Relaxed point defects in Ta4GaC3 (P63/mmc)

Each is one defect in a periodic cell, named by the atoms that it adds and removes. Nearby atoms may have rearranged, and its site needn't be the most stable one. Unless it was free, the lattice is the bulk crystal's, which may come from another functional.

One interstitial F atom (C42FGa14Ta56), relaxed in PBEsol with the lattice free:
113
Lattice="6.2462 5.4093 0 1.5615 -8.114 0 0 0 -23.7995" pbc="T T T"
Ta 1.566 -6.314 -22.497
Ta 3.125 -3.616 -22.497
Ta 6.239 -3.616 -22.497
Ta 1.563 -0.898 -22.497
Ta 4.686 -0.907 -22.503
Ta 3.12 1.799 -22.497
Ta 6.255 1.792 -22.497
C 6.247 3.601 -21.25
C 1.574 -4.52 -21.219
C 4.675 -4.521 -21.219
C 3.13 -1.811 -21.237
C 6.246 -1.803 -21.237
C 1.562 0.909 -21.219
C 4.681 0.892 -21.237
Ta 3.124 -5.415 -20.061
Ta 1.559 -2.703 -20.065
Ta 4.694 2.699 -20.065
Ta 6.243 5.396 -20.065
Ta 4.695 -2.707 -20.05
Ta 3.122 -0.015 -20.05
Ta 6.24 0.001 -20.05
F 3.124 -5.415 -17.855
Ga 6.179 -3.736 -17.855
Ga 3.107 -3.122 -17.855
Ga 7.393 -1.167 -17.855
Ga 4.686 -0.907 -17.855
Ga 1.489 -0.786 -17.855
Ga 3.557 1.567 -17.855
Ga 6.389 1.8 -17.855
Ta 4.695 -2.707 -15.66
Ta 3.122 -0.015 -15.66
Ta 6.24 0.001 -15.66
Ta 3.124 -5.415 -15.648
Ta 1.559 -2.703 -15.645
Ta 4.694 2.699 -15.645
Ta 6.243 5.396 -15.645
C 1.574 -4.52 -14.49
C 4.675 -4.521 -14.49
C 3.13 -1.811 -14.472
C 6.246 -1.803 -14.472
C 1.562 0.909 -14.49
C 4.681 0.892 -14.472
C 6.247 3.601 -14.459
Ta 1.566 -6.314 -13.213
Ta 3.125 -3.616 -13.213
Ta 6.239 -3.616 -13.213
Ta 1.563 -0.898 -13.213
Ta 4.686 -0.907 -13.206
Ta 3.12 1.799 -13.213
Ta 6.255 1.792 -13.213
C 3.124 -5.415 -11.88
C 1.563 -2.709 -11.885
C 4.685 -2.712 -11.885
C 3.124 -0.004 -11.885
C 6.249 -0.006 -11.885
C 4.687 2.698 -11.885
C 6.246 5.404 -11.885
Ta 1.562 -4.514 -10.56
Ta 4.686 -4.513 -10.56
Ta 3.124 -1.81 -10.564
Ta 6.248 -1.808 -10.564
Ta 1.563 0.895 -10.56
Ta 4.684 0.896 -10.564
Ta 6.247 3.601 -10.563
C 1.562 -6.318 -9.295
C 3.123 -3.61 -9.295
C 6.248 -3.612 -9.295
C 1.562 -0.908 -9.295
C 4.686 -0.907 -9.296
C 3.126 1.797 -9.295
C 6.247 1.798 -9.295
Ta 3.124 -5.415 -8.119
Ta 1.564 -2.71 -8.118
Ta 4.686 -2.71 -8.117
Ta 3.124 -0.006 -8.117
Ta 6.247 -0.005 -8.117
Ta 4.685 2.697 -8.118
Ta 6.246 5.405 -8.118
Ga 1.563 -4.516 -5.955
Ga 4.683 -4.512 -5.955
Ga 3.125 -1.808 -5.955
Ga 6.246 -1.808 -5.955
Ga 1.565 0.897 -5.955
Ga 4.686 0.895 -5.955
Ga 6.247 3.601 -5.955
Ta 3.124 -5.415 -3.791
Ta 1.564 -2.71 -3.792
Ta 4.686 -2.71 -3.793
Ta 3.124 -0.006 -3.793
Ta 6.247 -0.005 -3.793
Ta 4.685 2.697 -3.792
Ta 6.246 5.405 -3.792
C 1.562 -6.318 -2.615
C 3.123 -3.61 -2.615
C 6.248 -3.612 -2.615
C 1.562 -0.908 -2.615
C 4.686 -0.907 -2.614
C 3.126 1.797 -2.615
C 6.247 1.798 -2.615
Ta 1.562 -4.514 -1.35
Ta 4.686 -4.513 -1.35
Ta 3.124 -1.81 -1.346
Ta 6.248 -1.808 -1.346
Ta 1.563 0.895 -1.35
Ta 4.684 0.896 -1.346
Ta 6.247 3.601 -1.347
C 3.124 -5.415 -0.03
C 1.563 -2.709 -0.025
C 4.685 -2.712 -0.025
C 3.124 -0.004 -0.025
C 6.249 -0.006 -0.025
C 4.687 2.698 -0.025
C 6.246 5.404 -0.025
